Relaxed point defects in SrTiO3 (I4/mcm)

Each is one defect in a periodic cell, named by the atoms that it adds and removes. Nearby atoms may have rearranged, and its site needn't be the most stable one. Unless it was free, the lattice is the bulk crystal's, which may come from another functional.

Sr in place of one O atom (O35Sr13Ti12, charge +4), loosely relaxed in r2SCAN:
60
Lattice="8.2773 -2.7591 -3.9134 2.7591 8.2773 -3.9134 8.2773 2.7591 3.9134" pbc="T T T"
Sr 8.302 5.536 -5.965
O 11.039 5.505 -5.888
Sr 13.788 5.427 -5.777
O 7.073 6.68 -3.96
O 12.519 6.772 -3.958
O 4.264 7.063 -3.982
O 9.521 -1.169 -3.939
O 7.138 1.243 -3.903
Sr 10.421 2.112 -3.884
Ti 7.924 2.938 -3.929
O 12.141 3.86 -3.911
O 6.549 3.969 -3.905
O 15.057 4.235 -3.863
O 9.445 4.304 -3.93
Ti 10.998 5.45 -3.941
Ti 5.527 5.64 -3.917
O 9.801 6.974 -3.858
O 15.239 6.96 -3.94
Ti 8.397 8.183 -3.91
Ti 13.788 8.248 -3.878
Sr 2.858 5.743 -2.467
O 10.929 0.194 -2.093
O 8.51 2.67 -2.087
Sr 13.668 5.517 -2.005
O 5.469 5.58 -1.982
O 8.243 8.235 -1.961
Sr 11.051 8.297 -2.022
O 13.793 8.261 -1.991
Sr 8.287 -0.059 -1.869
O 5.616 -0.04 -1.937
Sr 13.833 0.013 -1.898
Sr 5.463 2.771 -1.888
O 13.785 2.796 -1.943
Sr 8.316 5.538 -1.905
O 11.063 5.46 -1.915
O 2.647 3.056 -1.779
O 16.751 5.442 -1.838
Sr 11.213 2.934 -1.403
Ti 16.524 0.094 -0.073
O 6.985 4.207 -0.113
O 12.289 7.031 -0.072
O 9.7 9.648 -0.096
O 4.009 1.038 -0.039
O 9.62 1.334 0.028
O 15.117 1.325 -0.022
O 6.818 1.455 -0.009
Ti 2.923 2.382 0.015
Ti 8.285 2.764 -0.006
Ti 5.497 5.447 0.03
Ti 11.033 5.633 0.018
O 9.582 6.869 -0.034
Ti 8.237 8.272 -0.047
O 12.415 1.426 0.056
Ti 13.864 2.778 0.07
O 4.317 3.915 0.051
O 9.723 4.12 0.115
O 12.525 4.253 0.158
Sr 8.224 5.508 1.843
Sr 11.037 2.665 1.915
O 8.255 2.8 1.924

Sr in place of one Ti atom (O36Sr13Ti11, charge -2), loosely relaxed in r2SCAN:
60
Lattice="8.2773 -2.7591 -3.9134 2.7591 8.2773 -3.9134 8.2773 2.7591 3.9134" pbc="T T T"
Sr 11.032 2.707 -5.818
Sr 8.228 5.563 -5.777
O 11.267 5.831 -5.63
O 9.785 4.033 -4.075
O 9.541 1.247 -3.92
Ti 8.212 2.74 -3.927
O 12.521 4.246 -3.899
O 7.091 4.292 -3.914
Ti 5.546 5.52 -3.906
Ti 11.001 5.502 -3.885
Ti 16.528 5.515 -3.913
O 3.976 6.395 -3.886
O 14.92 6.689 -3.939
Ti 13.771 8.22 -3.899
Sr 2.758 8.274 -3.912
O 12.325 1.529 -3.792
O 6.684 1.643 -3.77
O 9.492 6.777 -3.83
O 6.728 7.049 -3.804
O 17.467 7.019 -3.661
O 12.302 7.066 -3.636
O 5.361 -0.107 -1.957
O 10.96 -0.106 -1.959
Sr 11.042 2.758 -1.974
O 2.906 2.936 -1.974
O 8.39 2.857 -2.004
O 13.843 2.872 -1.968
Sr 13.784 5.484 -1.986
Sr 10.994 8.221 -1.97
O 8.348 8.377 -1.956
O 13.95 8.384 -1.958
Sr 8.314 0.056 -1.94
Sr 5.526 2.79 -1.927
O 16.404 5.34 -1.941
O 5.47 5.404 -1.947
O 10.92 5.419 -1.911
Sr 8.269 5.517 -1.942
Sr 5.538 8.27 -1.941
O 7.01 1.21 -0.275
O 1.839 1.26 -0.259
O 12.583 1.225 -0.112
O 9.818 1.5 -0.085
O 12.628 6.633 -0.146
O 6.984 6.748 -0.122
Ti 5.539 0.057 -0.018
O 4.388 1.585 0.025
O 15.333 1.881 -0.028
Ti 2.785 2.761 -0.001
Ti 8.309 2.775 -0.031
Ti 13.761 2.756 -0.009
O 6.791 4.03 -0.014
O 12.218 3.984 -0.003
Ti 5.516 5.516 -0.002
Ti 11.099 5.538 0.013
O 9.77 7.029 0.006
O 9.526 4.242 0.158
O 8.051 2.447 1.716
Sr 11.085 2.715 1.86
Sr 5.494 2.762 1.936
Sr 8.281 5.567 1.902

Ti in place of one O atom (O35Sr12Ti13, charge +2), loosely relaxed in r2SCAN:
60
Lattice="8.2773 -2.7591 -3.9134 2.7591 8.2773 -3.9134 8.2773 2.7591 3.9134" pbc="T T T"
Ti 9.982 5.606 -5.86
O 9.691 4.24 -4.382
O 9.709 6.87 -4.354
O 9.713 1.42 -4.021
Ti 8.331 2.767 -3.964
O 4.181 6.911 -3.962
O 15.183 6.898 -4.027
O 6.877 4.132 -3.856
O 12.449 6.845 -3.919
O 6.914 6.861 -3.856
O 12.49 1.347 -3.81
O 6.927 1.376 -3.812
Ti 5.462 5.476 -3.822
O 12.47 4.064 -3.671
Ti 11.269 5.442 -3.743
O 6.952 -1.403 -3.449
O 17.981 7.009 -3.425
O 10.933 0.02 -1.972
O 5.289 0.101 -1.965
Sr 8.369 0.208 -2.013
Sr 5.558 2.735 -1.986
O 8.497 2.875 -2.027
Sr 8.24 5.54 -1.989
O 16.329 5.464 -1.961
O 13.638 8.246 -1.972
Sr 15.867 8.152 -1.972
Sr 5.625 8.265 -1.971
O 8.525 8.272 -1.961
Sr 11.088 8.251 -1.979
O 14.048 2.624 -1.909
O 2.937 2.724 -1.936
Sr 11.083 2.688 -1.912
Sr 2.82 5.365 -1.943
Sr 13.826 5.445 -1.879
O 5.398 5.533 -1.932
O 10.754 5.568 -1.916
O 6.919 1.381 -0.196
O 12.423 4.109 -0.166
O 6.952 4.157 -0.175
Ti 5.562 -0.022 -0.069
Ti 10.983 0.012 -0.081
O 1.423 1.401 -0.105
O 6.931 6.895 -0.092
O 12.409 1.35 -0.045
O 9.644 1.378 0.008
Ti 2.85 2.739 -0.032
Ti 13.834 2.749 0.039
Ti 8.272 2.771 -0.025
Ti 5.6 5.455 0.044
Ti 11.021 5.484 -0.001
O 12.397 6.866 -0.026
Ti 8.293 8.256 0.02
O 4.16 1.359 0.136
O 9.671 4.119 0.179
O 9.679 6.94 0.166
O 7.993 2.712 1.907
Sr 11.077 2.756 1.916
Sr 8.336 5.56 1.941
Sr 5.485 2.703 1.967
Ti 8.484 2.762 3.749

Ti in place of one O atom (O35Sr12Ti13, charge +4), loosely relaxed in r2SCAN:
60
Lattice="8.2773 -2.7591 -3.9134 2.7591 8.2773 -3.9134 8.2773 2.7591 3.9134" pbc="T T T"
Ti 11.039 5.564 -7.759
Sr 8.35 5.634 -5.877
O 11.161 5.535 -5.847
Sr 13.774 5.526 -5.808
O 7.074 1.307 -4.24
O 15.159 6.967 -4.17
Ti 8.236 2.966 -4.056
Ti 16.533 5.575 -3.957
O 4.158 7.009 -4.046
O 12.388 1.4 -3.942
O 9.764 4.002 -3.901
O 15.175 4.19 -3.94
O 6.87 6.918 -3.894
O 17.936 7.037 -3.943
Ti 8.208 8.231 -3.859
O 12.451 4.113 -3.806
Ti 11.095 5.406 -3.808
Ti 5.491 5.57 -3.828
O 9.54 6.744 -3.82
O 12.497 6.851 -3.791
O 6.881 4.144 -3.699
Ti 13.838 8.267 -3.727
Ti 8.586 0.379 -3.448
O 10.373 0.247 -2.355
O 8.451 2.117 -2.317
O 13.91 2.607 -2.019
O 2.885 2.744 -2.039
Sr 5.61 2.715 -1.981
O 11.027 5.517 -1.951
Sr 13.812 5.503 -1.961
Sr 2.773 5.551 -2.023
O 5.395 5.635 -1.974
O 16.522 5.749 -2.034
O 8.351 8.261 -1.953
O 5.484 0.075 -1.946
Sr 11.023 2.702 -1.909
Sr 8.309 5.598 -1.938
O 14.021 8.229 -1.943
Sr 11.011 8.3 -1.783
Sr 8.183 -0.164 -1.097
O 1.25 1.614 -0.314
O 6.95 4.136 -0.266
O 12.456 1.38 -0.095
Ti 2.934 2.735 -0.13
O 9.687 4.097 -0.108
O 12.545 4.19 -0.089
O 12.412 6.968 -0.088
O 6.846 1.422 0.03
Ti 13.793 2.756 -0.026
Ti 5.542 5.51 0.005
Ti 11.091 5.534 -0.031
O 9.679 6.949 0.027
Ti 8.287 2.743 0.11
O 4.056 1.329 0.166
O 9.665 1.354 0.198
O 15.335 1.573 0.215
Sr 8.266 5.497 1.568
Sr 5.567 2.749 1.942
Sr 11.049 2.785 1.944
O 8.16 2.895 1.908

Ti in place of one O atom (O35Sr12Ti13, charge +6), loosely relaxed in r2SCAN:
60
Lattice="8.2773 -2.7591 -3.9134 2.7591 8.2773 -3.9134 8.2773 2.7591 3.9134" pbc="T T T"
Ti 11.017 5.549 -7.745
O 10.993 5.635 -5.861
Sr 8.384 5.669 -5.898
Sr 13.828 5.512 -5.775
O 12.222 1.406 -4.063
Ti 8.236 2.984 -4.107
O 7.017 6.905 -4.073
O 12.383 4.109 -4.02
Ti 5.552 5.633 -3.915
O 4.256 7.117 -3.879
O 6.863 4.085 -3.793
O 9.655 4.108 -3.789
O 15.146 4.199 -3.839
Ti 11.105 5.411 -3.78
O 12.603 6.773 -3.778
O 9.697 6.909 -3.757
O 15.33 6.986 -3.807
Ti 13.926 8.205 -3.805
Ti 8.378 8.258 -3.789
O 9.259 -0.747 -3.748
Ti 7.643 0.26 -3.398
O 8.596 1.807 -2.684
O 6.15 0.178 -2.238
O 13.482 2.645 -2.054
O 2.545 2.744 -1.954
Sr 10.913 2.699 -1.964
O 16.857 5.548 -1.991
Sr 2.86 5.584 -2.028
O 5.581 5.612 -1.979
Sr 8.289 5.589 -1.958
Sr 13.732 5.567 -1.969
O 8.185 8.341 -1.967
O 11.133 0 -1.917
Sr 5.486 2.777 -1.932
O 11.153 5.473 -1.929
O 13.797 8.24 -1.888
Sr 11.108 8.279 -1.799
Sr 8.57 -0.176 -1.156
O 15.205 4.093 -0.675
O 15.094 1.424 -0.246
Ti 13.498 2.75 -0.233
O 9.585 4.119 -0.239
O 4.084 1.333 -0.133
O 6.855 4.113 -0.08
Ti 5.524 5.513 -0.076
O 9.637 6.912 -0.132
O 9.768 9.714 -0.088
Ti 2.872 2.674 0.02
Ti 11.045 5.582 0.034
Ti 8.306 8.287 0.013
O 6.927 1.415 0.053
O 9.709 1.408 0.115
O 12.42 4.191 0.125
O 12.37 6.979 0.077
O 12.385 1.423 0.222
Ti 8.345 2.742 0.206
Sr 8.314 5.483 1.584
Sr 5.554 2.751 1.942
Sr 11.046 2.751 1.955
O 8.441 2.925 1.984

Ti in place of one O atom (O35Sr12Ti13, charge +3, atomic moments summing to 1 μB), loosely relaxed in r2SCAN:
60
Lattice="8.2773 -2.7591 -3.9134 2.7591 8.2773 -3.9134 8.2773 2.7591 3.9134" pbc="T T T"
Ti 9.97 5.631 -5.832
O 9.705 4.267 -4.385
O 9.756 6.89 -4.344
O 9.712 1.434 -4.017
Ti 8.315 2.755 -3.974
O 15.183 6.895 -4.029
O 6.865 4.134 -3.861
O 12.465 6.828 -3.899
O 4.157 6.921 -3.933
O 6.929 6.864 -3.87
O 12.481 1.345 -3.823
O 6.938 1.377 -3.819
Ti 5.449 5.474 -3.818
O 12.46 4.069 -3.691
Ti 11.264 5.443 -3.717
O 6.995 -1.401 -3.453
O 17.987 7.045 -3.416
O 10.936 0.018 -1.98
O 5.312 0.093 -1.966
Sr 8.375 0.221 -2.017
Sr 5.55 2.737 -1.979
O 8.486 2.875 -2.026
Sr 8.238 5.53 -1.992
O 16.341 5.476 -1.964
Sr 15.845 8.106 -1.985
Sr 11.074 8.245 -1.992
Sr 5.611 8.255 -1.966
O 8.509 8.269 -1.962
O 13.62 8.272 -1.965
O 14.033 2.628 -1.906
O 2.923 2.72 -1.942
Sr 11.094 2.69 -1.918
Sr 2.822 5.374 -1.942
Sr 13.824 5.425 -1.871
O 5.41 5.534 -1.927
O 10.77 5.559 -1.918
O 6.917 1.388 -0.175
O 12.431 4.108 -0.156
Ti 5.547 -0.016 -0.064
Ti 10.974 0.002 -0.095
O 1.406 1.395 -0.106
Ti 8.283 2.77 -0.063
O 6.946 4.149 -0.147
O 6.93 6.896 -0.088
O 12.421 1.343 -0.034
O 9.644 1.381 -0.007
Ti 2.846 2.741 -0.032
Ti 11.022 5.48 0.019
O 12.399 6.868 -0.023
Ti 8.287 8.244 0.013
O 4.156 1.351 0.133
Ti 13.82 2.738 0.05
Ti 5.6 5.446 0.052
O 9.67 4.12 0.161
O 9.686 6.937 0.152
O 8.045 2.709 1.915
Sr 11.08 2.75 1.91
Sr 8.328 5.559 1.94
Sr 5.495 2.708 1.957
Ti 8.46 2.767 3.717

Ti in place of one O atom (O35Sr12Ti13, charge +5, atomic moments summing to 0.8 μB), loosely relaxed in r2SCAN:
60
Lattice="8.2773 -2.7591 -3.9134 2.7591 8.2773 -3.9134 8.2773 2.7591 3.9134" pbc="T T T"
Ti 11.044 5.551 -7.754
Sr 8.36 5.636 -5.893
O 11.181 5.533 -5.846
Sr 13.791 5.508 -5.779
O 7.092 1.314 -4.306
O 15.165 6.963 -4.141
Ti 8.193 3 -4.039
Ti 16.52 5.574 -3.956
O 4.157 7.013 -4.038
O 12.375 1.394 -3.933
O 9.763 3.992 -3.886
O 15.177 4.191 -3.935
O 6.873 6.93 -3.886
O 17.941 7.061 -3.929
Ti 8.233 8.207 -3.869
O 12.449 4.109 -3.801
Ti 11.095 5.396 -3.807
Ti 5.47 5.589 -3.818
O 9.549 6.748 -3.834
O 12.506 6.858 -3.783
O 6.9 4.175 -3.697
Ti 13.839 8.26 -3.689
O 7.12 -1.12 -3.635
Ti 8.516 0.315 -3.504
O 10.313 0.277 -2.445
O 8.448 2.066 -2.391
O 13.906 2.59 -2.01
Sr 5.593 2.721 -1.965
O 2.858 2.789 -2.021
Sr 13.79 5.496 -1.975
Sr 2.774 5.559 -2.018
O 5.392 5.632 -1.968
O 16.583 5.703 -2.012
O 5.479 0.084 -1.945
Sr 11.011 2.701 -1.904
O 11.035 5.521 -1.948
Sr 8.3 5.609 -1.932
O 14.026 8.235 -1.92
O 8.364 8.269 -1.949
Sr 11.005 8.294 -1.794
Sr 8.205 -0.158 -1.096
O 1.255 1.619 -0.372
O 6.948 4.133 -0.262
O 12.476 1.372 -0.091
Ti 2.963 2.685 -0.128
O 9.682 4.107 -0.106
O 12.543 4.187 -0.075
O 12.424 6.973 -0.079
O 6.857 1.421 0.031
Ti 13.76 2.761 -0.021
Ti 5.521 5.494 0.015
Ti 11.073 5.548 -0.031
O 9.689 6.949 0.016
Ti 8.273 2.737 0.13
O 4.085 1.339 0.188
O 9.684 1.363 0.176
Sr 8.247 5.491 1.522
Sr 11.05 2.786 1.933
O 8.146 2.894 1.917
Sr 5.571 2.737 1.951

Ti in place of one Sr atom (O36Sr11Ti13, charge +2), loosely relaxed in r2SCAN:
60
Lattice="8.2773 -2.7591 -3.9134 2.7591 8.2773 -3.9134 8.2773 2.7591 3.9134" pbc="T T T"
Sr 8.323 5.53 -5.833
O 11.152 6.19 -5.84
O 9.723 4.106 -4.191
O 9.612 1.382 -4.081
O 12.465 4.265 -4.048
O 15.041 6.853 -4.041
Ti 8.286 2.69 -3.881
Ti 13.785 2.723 -3.877
O 6.941 4.215 -3.929
Ti 16.563 5.499 -3.872
O 9.58 6.814 -3.901
Ti 8.301 8.229 -3.885
O 6.818 1.469 -3.842
Ti 10.978 5.398 -3.842
Ti 5.553 5.475 -3.841
O 4.071 6.919 -3.798
O 6.863 6.974 -3.766
Ti 13.911 8.335 -3.811
O 12.298 1.446 -3.714
O 17.904 6.99 -3.7
O 12.194 7.115 -3.664
O 5.335 -0.102 -2.003
O 2.907 2.839 -1.969
Sr 16.534 2.781 -1.969
O 8.428 2.936 -2.015
O 13.859 2.904 -2.017
O 5.429 5.37 -1.963
O 10.919 5.364 -1.981
Sr 2.775 5.457 -1.972
O 16.38 5.479 -2.014
Sr 5.533 8.263 -1.985
O 8.464 8.448 -2.001
O 13.916 8.413 -1.961
O 10.401 -0.118 -1.943
Sr 13.825 0.017 -1.925
Sr 5.557 2.7 -1.947
Sr 11.033 2.719 -1.925
Sr 8.264 5.518 -1.926
Sr 13.804 5.502 -1.94
Sr 11.023 8.314 -1.784
Ti 8.632 -0.313 -1.161
O 7.273 1.001 -0.471
O 1.447 1.327 -0.323
O 12.438 1.327 -0.238
O 6.955 6.828 -0.187
O 12.443 6.869 -0.168
O 15.166 1.428 -0.145
O 9.717 1.414 -0.028
Ti 2.712 2.742 -0.043
Ti 8.326 2.753 -0.023
O 6.788 3.96 -0.014
O 12.354 4.101 -0.038
Ti 11.078 5.489 0.023
O 9.691 6.94 0.003
O 4.226 1.502 0.08
Ti 13.873 2.77 0.054
O 9.588 4.159 0.142
O 8.141 2.582 1.922
Sr 11.054 2.762 1.96
Ti 8.29 2.82 3.868

Ti in place of one Sr atom (O36Sr11Ti13, charge +1, atomic moments summing to 0.9 μB), loosely relaxed in r2SCAN:
60
Lattice="8.2773 -2.7591 -3.9134 2.7591 8.2773 -3.9134 8.2773 2.7591 3.9134" pbc="T T T"
O 11.189 6.052 -5.875
Sr 8.306 5.529 -5.842
O 9.718 4.119 -4.177
O 9.61 1.38 -4.056
O 12.47 4.24 -4.014
O 9.606 6.848 -3.965
O 15.071 6.851 -4.026
Ti 8.294 -2.701 -3.896
Ti 10.987 -0.012 -3.917
Ti 8.281 2.706 -3.873
Ti 13.785 2.728 -3.883
O 6.947 4.215 -3.939
Ti 11.008 5.441 -3.867
Ti 5.548 5.488 -3.865
Ti 16.561 5.5 -3.873
Ti 8.292 8.251 -3.892
Ti 13.869 8.306 -3.855
O 6.813 1.47 -3.831
O 4.08 6.9 -3.824
O 6.869 6.968 -3.762
O 12.312 1.442 -3.717
O 12.266 7.046 -3.655
O 17.909 6.975 -3.71
O 5.319 -0.097 -2.004
O 10.5 -0.149 -1.964
Sr 5.544 2.716 -1.95
O 2.912 2.848 -1.968
Sr 16.539 2.777 -1.952
O 8.418 2.946 -2.013
O 13.877 2.903 -2.009
O 5.423 5.373 -1.962
O 10.901 5.379 -1.981
Sr 2.772 5.462 -1.954
O 16.385 5.466 -2.009
Sr 5.531 8.259 -1.973
O 8.471 8.425 -2
O 13.917 8.419 -1.969
Sr 13.827 0.015 -1.923
Sr 11.026 2.73 -1.931
Sr 8.27 5.522 -1.943
Sr 13.795 5.511 -1.94
Sr 11.037 8.304 -1.793
Ti 8.571 -0.28 -1.182
O 7.193 1.085 -0.417
O 1.439 1.331 -0.316
O 12.428 1.327 -0.241
O 6.96 6.827 -0.182
O 12.451 6.87 -0.17
O 15.17 1.425 -0.12
O 9.701 1.421 -0.048
Ti 8.304 2.75 0.003
Ti 13.857 2.77 0.047
O 6.789 3.984 -0.013
O 12.348 4.094 -0.047
Ti 11.061 5.489 0.023
O 9.7 6.949 0.014
O 4.232 1.489 0.072
O 9.581 4.179 0.15
O 8.139 2.587 1.917
Sr 11.039 2.755 1.94

One O vacancy (O77Sr26Ti26, charge +2), relaxed in r2SCAN:
129
Lattice="11.0363 5.5182 0 8.2773 -8.2773 -3.9134 -2.7591 -2.7591 -11.7402" pbc="T T T"
O 6.914 -9.758 -15.455
Sr 5.507 -8.188 -13.698
O 8.337 -8.212 -13.703
O 5.518 -5.518 -13.697
Sr 8.277 -5.51 -13.709
O 11.001 -5.533 -13.703
Sr 13.698 -5.509 -13.689
Sr 11.029 -2.751 -13.699
O 13.753 -2.715 -13.695
O 6.799 -9.639 -11.937
O 15.152 -4.229 -11.906
Ti 8.274 -8.278 -11.798
O 12.353 -4.084 -11.753
Ti 13.788 -2.76 -11.759
O 4.209 -1.434 -11.781
O 9.716 -1.432 -11.753
O 4.196 -6.962 -11.725
O 9.71 -6.969 -11.696
O 6.951 -6.848 -11.74
O 12.478 -6.832 -11.737
Ti 5.514 -5.516 -11.734
Ti 11.024 -5.52 -11.736
O 4.077 -4.201 -11.739
O 9.591 -4.201 -11.745
O 1.322 -4.074 -11.736
O 6.833 -4.076 -11.737
Ti 2.768 -2.76 -11.744
Ti 8.276 -2.763 -11.748
O 1.433 -1.325 -11.733
O 6.963 -1.31 -11.746
O 12.478 -1.317 -11.741
Ti 5.519 0.002 -11.68
Ti 11.042 0.001 -11.721
O 9.565 1.355 -11.57
O 6.88 1.478 -11.536
O 8.205 -8.341 -9.816
Sr 5.495 -8.231 -9.771
Sr 2.762 -5.526 -9.784
O 5.52 -5.517 -9.775
Sr 8.271 -5.505 -9.804
O 11.041 -5.499 -9.778
Sr 0.096 -2.766 -9.786
Sr 5.515 -2.768 -9.776
O 8.284 -2.76 -9.784
Sr 11.039 -2.766 -9.791
O 13.814 -2.817 -9.797
O 2.791 -2.745 -9.777
O 5.456 -0.063 -9.775
Sr 8.286 -0.089 -9.784
Sr 2.758 0 -9.778
O 11.08 -0.046 -9.784
Sr 13.744 -5.514 -9.749
O 6.995 1.362 -8.023
O 9.68 1.477 -8.004
Ti 8.268 -8.287 -7.935
O 9.559 -6.837 -7.878
O 6.82 -6.99 -7.828
Ti 5.521 -5.523 -7.82
Ti 11.021 -5.527 -7.827
O 1.443 -4.197 -7.835
O 6.968 -4.212 -7.826
O 12.479 -4.223 -7.787
O 4.215 -4.074 -7.793
O 9.726 -4.072 -7.808
O 15.264 -4.063 -7.827
Ti 2.77 -2.756 -7.817
Ti 8.279 -2.762 -7.826
Ti 13.793 -2.768 -7.823
O 12.345 -1.453 -7.822
O 1.314 -1.443 -7.828
O 6.841 -1.433 -7.826
O 4.085 -1.304 -7.774
O 9.591 -1.31 -7.818
O 15.1 -1.309 -7.834
Ti 5.523 0.003 -7.827
Ti 11.037 -0.004 -7.847
Ti 8.275 2.758 -7.657
O 8.282 -8.279 -5.865
O 10.967 -5.607 -5.856
Sr 8.267 -5.474 -5.899
O 2.741 -2.762 -5.864
Sr 5.524 -2.757 -5.866
O 8.267 -2.76 -5.871
Sr 11.033 -2.759 -5.878
O 13.816 -2.759 -5.876
Sr 16.503 -2.74 -5.876
Sr 2.773 0.003 -5.881
Sr 13.797 0.003 -5.876
O 5.598 0.076 -5.883
O 10.995 0.063 -5.894
Sr 11.085 2.741 -5.862
O 8.276 2.753 -5.874
O 5.562 -5.567 -5.847
Sr 13.779 -5.518 -5.841
Sr 8.286 -0.048 -5.845
Ti 8.279 -8.278 -4.081
O 12.339 -4.084 -3.969
Ti 5.512 -5.515 -3.894
Ti 11.026 -5.521 -3.913
O 4.069 -4.202 -3.916
O 9.582 -4.215 -3.923
O 15.12 -4.194 -3.907
O 6.831 -4.078 -3.912
Ti 8.276 -2.757 -3.917
Ti 13.783 -2.754 -3.922
Ti 2.761 -2.75 -3.917
O 9.729 -1.452 -3.933
O 4.222 -1.44 -3.942
O 15.231 -1.443 -3.907
O 1.451 -1.294 -3.926
O 6.974 -1.302 -3.915
O 12.473 -1.307 -3.95
Ti 5.532 0.012 -3.91
Ti 11.03 0.003 -3.923
O 4.063 1.306 -3.925
O 9.571 1.31 -3.895
O 6.836 1.477 -3.859
O 12.342 1.456 -3.907
O 9.744 4.051 -3.912
Ti 8.286 2.767 -3.8
O 6.989 -6.877 -3.744
Sr 5.51 -2.754 -1.954
Sr 2.811 -0.006 -1.984
O 5.508 -0.008 -1.961
O 11.035 -0.006 -1.966
Sr 11.058 2.711 -1.968
O 2.728 -2.706 -1.943
Sr 8.282 -0.014 -1.942
O 8.337 2.834 -1.921
